Relaxed structures: I41/a ZrGeO4(001) on Fm-3m SnTe(100)

4 cells of ZrGeO4(001) on 5 of SnTe(100), with [010] along [01-3]; the film is strained by +2.9% and +2.9% in the plane and −2.1% along its normal. The learned potential PET-MAD placed the film on the substrate, for up to three pairs of terminations. DFT then relaxed up to 6 Å on each side of the interface, with the rest of the substrate held and the rest of the film rigid, and the same atoms of each slab alone.

The interface (28 Ge, 112 O, 35 Sn, 35 Te and 28 Zr atoms), relaxed in r2SCAN+rVV10:
238
Lattice="4.4811 8.9622 0 -8.9622 4.4811 0 0 0 53.76" pbc="T T F"
Te -2.251 2.232 7.411
Te -6.732 6.713 7.411
Te -2.25 6.714 7.411
Te 2.231 6.714 7.411
Te -2.251 11.195 7.411
Sn 0 0.02 7.515
Sn -4.481 4.501 7.515
Sn 0 4.501 7.515
Sn -4.481 8.982 7.515
Sn 0 8.982 7.515
Sn -2.249 2.244 10.433
Sn -6.73 6.725 10.433
Sn -2.249 6.725 10.433
Sn 2.232 6.725 10.433
Sn -2.249 11.206 10.433
Te -4.497 4.472 10.498
Te -0.016 4.472 10.498
Te -4.497 8.953 10.498
Te -0.016 8.953 10.498
Te 4.465 8.953 10.498
Sn 0 0 13.732
Te -2.24 2.24 13.732
Sn -4.481 4.481 13.732
Sn 0 4.481 13.732
Te -6.722 6.722 13.732
Te -2.24 6.722 13.732
Te 2.24 6.722 13.732
Sn -4.481 8.962 13.732
Sn 0 8.962 13.732
Te -2.24 11.203 13.732
Te 0 0 16.901
Sn -2.24 2.24 16.901
Te -4.481 4.481 16.901
Te 0 4.481 16.901
Sn -6.722 6.722 16.901
Sn -2.24 6.722 16.901
Sn 2.24 6.722 16.901
Te -4.481 8.962 16.901
Te 0 8.962 16.901
Sn -2.24 11.203 16.901
Sn 0 0 20.07
Te -2.24 2.24 20.07
Sn -4.481 4.481 20.07
Sn 0 4.481 20.07
Te -6.722 6.722 20.07
Te -2.24 6.722 20.07
Te 2.24 6.722 20.07
Sn -4.481 8.962 20.07
Sn 0 8.962 20.07
Te -2.24 11.203 20.07
Sn -2.237 2.283 23.171
Te -0.016 0.007 23.293
Te -4.48 4.493 23.277
Te -0.008 4.478 23.256
Sn -2.222 6.643 23.34
Sn 2.206 6.647 23.286
Sn -6.817 6.716 23.31
Te -4.46 8.965 23.347
Te 0.01 8.99 23.273
Sn -2.228 11.205 23.33
Te 2.236 6.683 26.23
Te -6.837 6.745 26.279
Sn -4.618 8.79 26.319
Sn -0.068 8.752 26.261
Sn -4.561 13.193 26.327
Sn -4.708 4.498 26.389
Te -2.24 6.721 26.357
Te -2.206 11.246 26.511
Te -2.463 2.203 26.881
Sn -0.406 4.039 27.464
O -0.257 2.461 29.111
O -4.948 4.508 29.111
O -1.744 5.09 29.204
O -6.099 7.544 29.218
O -2.706 8.981 29.184
O 0.446 9.61 29.203
O -4.032 11.988 29.164
O 1.75 6.77 29.266
Ge 1.295 2.675 29.943
Ge -3.375 4.844 29.891
Ge 3.363 7.132 29.916
Ge -1.137 9.325 29.919
Zr -2.292 1.516 29.991
Zr -6.727 3.712 30.031
Zr 0.063 5.988 30.13
Zr -4.405 8.262 30.111
O -7.561 5.537 30.738
O 3.158 8.746 30.732
O -3.173 3.256 30.755
O 1.017 4.234 30.842
O -3.542 6.424 30.761
O -0.921 7.739 30.792
O -5.331 10.054 30.802
O -1.345 10.923 30.761
O -0.932 2.175 31.734
O -5.408 4.395 31.76
O -1.235 5.323 31.801
O 1.299 6.657 31.826
O -5.714 7.576 31.812
O -3.164 8.891 31.816
O 0.969 9.827 31.773
O -3.498 12.081 31.777
Zr 0.018 0.413 32.557
Zr -4.458 2.633 32.573
Ge -1.085 3.731 32.596
Zr 2.278 4.874 32.596
Ge -5.57 5.974 32.586
Zr -2.207 7.098 32.586
Ge 1.142 8.255 32.603
Ge -3.337 10.494 32.597
O -2.675 3.593 33.412
O 0.49 3.89 33.438
O -7.16 5.837 33.407
O -3.987 6.127 33.419
O -0.441 8.094 33.428
O 2.735 8.397 33.409
O -4.911 10.334 33.434
O -1.752 10.637 33.42
O -0.638 1.656 34.325
O -5.119 3.897 34.325
O -1.546 5.85 34.325
O 1.602 6.137 34.325
O -6.028 8.09 34.325
O -2.879 8.378 34.325
O 0.694 10.331 34.325
O -3.787 12.571 34.325
Ge -2.213 1.513 35.175
Zr 1.147 2.634 35.173
Ge -6.694 3.754 35.175
Zr -3.334 4.875 35.173
Ge 0.028 5.994 35.175
Zr 3.387 7.115 35.173
Ge -4.454 8.235 35.175
Zr -1.094 9.356 35.173
O -2.358 3.088 36.022
O 0.172 4.419 36.023
O -6.839 5.328 36.022
O -4.309 6.659 36.023
O -0.117 7.569 36.022
O 2.412 8.9 36.023
O -4.598 9.809 36.022
O -2.069 11.14 36.023
O -0.118 1.966 36.906
O -4.599 4.206 36.906
O -2.068 5.54 36.906
O 2.122 6.447 36.906
O -6.549 7.78 36.906
O -2.359 8.687 36.906
O 0.172 10.021 36.906
O -4.309 12.262 36.906
Ge 0.028 0.392 37.756
Ge -4.453 2.633 37.756
Zr -1.092 3.755 37.756
Ge 2.268 4.873 37.756
Zr -5.574 5.995 37.756
Ge -2.213 7.114 37.756
Zr 1.148 8.236 37.756
Zr -3.333 10.476 37.756
O -2.878 2.777 38.605
O 0.694 4.729 38.605
O -7.359 5.018 38.605
O -3.787 6.97 38.605
O -0.638 7.258 38.605
O 2.934 9.21 38.605
O -5.119 9.499 38.605
O -1.547 11.451 38.605
O -0.426 2.489 39.489
O -4.907 4.729 39.489
O -1.759 5.017 39.489
O 1.814 6.97 39.489
O -6.24 7.258 39.489
O -2.667 9.21 39.489
O 0.482 9.498 39.489
O -3.999 11.739 39.489
Zr -2.214 1.514 40.337
Ge 1.148 2.633 40.339
Zr -6.695 3.754 40.337
Ge -3.333 4.874 40.339
Zr 0.027 5.995 40.337
Ge 3.388 7.114 40.339
Zr -4.455 8.236 40.337
Ge -1.093 9.355 40.339
O -3.189 3.299 41.187
O 1.003 4.208 41.186
O -7.67 5.539 41.187
O -3.478 6.448 41.186
O -0.949 7.78 41.187
O 3.244 8.689 41.186
O -5.43 10.02 41.187
O -1.237 10.93 41.186
O -0.945 2.167 42.093
O -5.426 4.407 42.093
O -1.24 5.341 42.095
O 1.295 6.648 42.093
O -5.722 7.582 42.095
O -3.186 8.889 42.093
O 1 9.822 42.095
O -3.481 12.063 42.095
Zr 0.026 0.393 42.934
Zr -4.454 2.634 42.934
Ge -1.092 3.754 42.919
Zr 2.267 4.874 42.934
Ge -5.573 5.994 42.919
Zr -2.214 7.115 42.934
Ge 1.148 8.235 42.919
Ge -3.333 10.475 42.919
O -2.688 3.605 43.712
O 0.505 3.9 43.712
O -7.169 5.845 43.712
O -3.976 6.14 43.712
O -0.447 8.086 43.712
O 2.745 8.381 43.712
O -4.929 10.326 43.712
O -1.736 10.621 43.712
O -0.645 1.738 44.751
O -5.126 3.978 44.751
O -1.54 5.763 44.752
O 1.596 6.219 44.751
O -6.021 8.004 44.752
O -2.885 8.459 44.751
O 0.701 10.245 44.752
O -3.78 12.485 44.752
Zr 1.148 2.631 45.416
Zr -3.333 4.872 45.416
Zr 3.389 7.112 45.416
Zr -1.092 9.353 45.416
Ge -2.213 1.51 45.65
Ge -6.694 3.751 45.65
Ge 0.028 5.991 45.65
Ge -4.453 8.232 45.65
O -2.596 3.118 46.339
O 0.415 4.385 46.339
O -7.078 5.358 46.339
O -4.066 6.626 46.339
O -0.356 7.599 46.339
O 2.655 8.866 46.339
O -4.837 9.839 46.339
O -1.826 11.107 46.339

The strained slab of I41/a ZrGeO4(001) alone (28 Ge, 112 O and 28 Zr atoms), relaxed in r2SCAN+rVV10:
168
Lattice="4.4811 8.9622 0 -8.9622 4.4811 0 0 0 30.24" pbc="T T F"
O -0.468 2.252 6.538
O -4.949 4.492 6.538
O -1.735 5.26 6.538
O 1.772 6.733 6.539
O -6.216 7.501 6.538
O -2.709 8.973 6.539
O 0.506 9.741 6.538
O -3.975 11.982 6.538
Ge 1.139 2.636 7.228
Ge -3.342 4.876 7.228
Ge 3.38 7.117 7.228
Ge -1.101 9.357 7.228
Zr -2.222 1.515 7.451
Zr -6.703 3.756 7.451
Zr 0.019 5.996 7.451
Zr -4.462 8.237 7.451
O -3.113 3.311 8.126
O 0.91 4.201 8.126
O -7.594 5.551 8.126
O -3.571 6.441 8.126
O -0.872 7.792 8.126
O 3.15 8.682 8.126
O -5.354 10.032 8.126
O -1.331 10.922 8.126
O -0.954 2.159 9.163
O -5.435 4.399 9.163
O -1.249 5.354 9.162
O 1.287 6.64 9.163
O -5.73 7.594 9.162
O -3.194 8.88 9.163
O 0.992 9.835 9.162
O -3.489 12.075 9.162
Zr 0.02 0.396 9.943
Zr -4.461 2.636 9.943
Zr 2.26 4.877 9.943
Zr -2.221 7.117 9.943
Ge -1.101 3.756 9.955
Ge -5.582 5.997 9.955
Ge 1.14 8.237 9.955
Ge -3.341 10.478 9.955
O -2.685 3.609 10.782
O 0.484 3.904 10.782
O -7.166 5.85 10.782
O -3.997 6.144 10.782
O -0.445 8.09 10.782
O 2.725 8.385 10.782
O -4.926 10.331 10.782
O -1.756 10.625 10.782
O -0.646 1.659 11.69
O -5.127 3.9 11.69
O -1.554 5.852 11.69
O 1.595 6.14 11.69
O -6.035 8.093 11.69
O -2.886 8.381 11.69
O 0.687 10.333 11.69
O -3.794 12.574 11.69
Ge -2.22 1.516 12.54
Zr 1.139 2.637 12.538
Ge -6.701 3.756 12.54
Zr -3.342 4.878 12.538
Ge 0.02 5.997 12.54
Zr 3.38 7.118 12.538
Ge -4.461 8.237 12.54
Zr -1.101 9.358 12.538
O -2.365 3.09 13.387
O 0.164 4.422 13.388
O -6.846 5.331 13.387
O -4.317 6.662 13.388
O -0.124 7.571 13.387
O 2.405 8.903 13.388
O -4.606 9.812 13.387
O -2.076 11.143 13.388
O -0.126 1.968 14.271
O -4.607 4.209 14.271
O -2.075 5.543 14.271
O 2.115 6.449 14.271
O -6.557 7.783 14.271
O -2.366 8.69 14.271
O 0.165 10.024 14.271
O -4.316 12.264 14.271
Ge 0.021 0.395 15.121
Ge -4.461 2.636 15.121
Zr -1.1 3.757 15.121
Ge 2.261 4.876 15.121
Zr -5.581 5.998 15.121
Ge -2.22 7.117 15.121
Zr 1.141 8.238 15.121
Zr -3.34 10.479 15.121
O -2.886 2.78 15.97
O 0.686 4.732 15.97
O -7.367 5.021 15.97
O -3.795 6.972 15.97
O -0.645 7.261 15.97
O 2.927 9.213 15.97
O -5.126 9.502 15.97
O -1.554 11.453 15.97
O -0.434 2.491 16.854
O -4.915 4.732 16.854
O -1.766 5.02 16.854
O 1.807 6.973 16.854
O -6.247 7.26 16.854
O -2.674 9.213 16.854
O 0.475 9.501 16.854
O -4.006 11.741 16.854
Zr -2.221 1.517 17.702
Ge 1.14 2.636 17.703
Zr -6.702 3.757 17.702
Ge -3.341 4.877 17.703
Zr 0.019 5.998 17.702
Ge 3.381 7.117 17.703
Zr -4.462 8.238 17.702
Ge -1.1 9.358 17.703
O -3.197 3.301 18.552
O 0.996 4.211 18.551
O -7.678 5.542 18.552
O -3.485 6.451 18.551
O -0.956 7.782 18.552
O 3.236 8.692 18.551
O -5.437 10.023 18.552
O -1.245 10.932 18.551
O -0.953 2.17 19.458
O -5.434 4.41 19.458
O -1.248 5.344 19.46
O 1.288 6.651 19.458
O -5.729 7.584 19.46
O -3.193 8.891 19.458
O 0.993 9.825 19.46
O -3.488 12.066 19.46
Zr 0.019 0.396 20.299
Zr -4.462 2.636 20.299
Ge -1.1 3.756 20.284
Zr 2.26 4.877 20.299
Ge -5.581 5.997 20.284
Zr -2.221 7.117 20.299
Ge 1.141 8.237 20.284
Ge -3.34 10.478 20.284
O -2.695 3.607 21.077
O 0.497 3.902 21.076
O -7.177 5.848 21.077
O -3.984 6.143 21.076
O -0.455 8.088 21.077
O 2.738 8.383 21.076
O -4.936 10.329 21.077
O -1.743 10.624 21.076
O -0.652 1.74 22.115
O -5.133 3.981 22.115
O -1.547 5.766 22.117
O 1.588 6.222 22.115
O -6.028 8.007 22.117
O -2.893 8.462 22.115
O 0.693 10.247 22.117
O -3.788 12.488 22.117
Zr 1.141 2.634 22.781
Zr -3.34 4.874 22.781
Zr 3.381 7.115 22.781
Zr -1.1 9.355 22.781
Ge -2.22 1.513 23.015
Ge -6.701 3.754 23.015
Ge 0.02 5.994 23.015
Ge -4.461 8.235 23.015
O -2.604 3.12 23.704
O 0.407 4.388 23.704
O -7.085 5.361 23.704
O -4.074 6.628 23.704
O -0.363 7.602 23.704
O 2.648 8.869 23.704
O -4.844 9.842 23.704
O -1.833 11.11 23.704
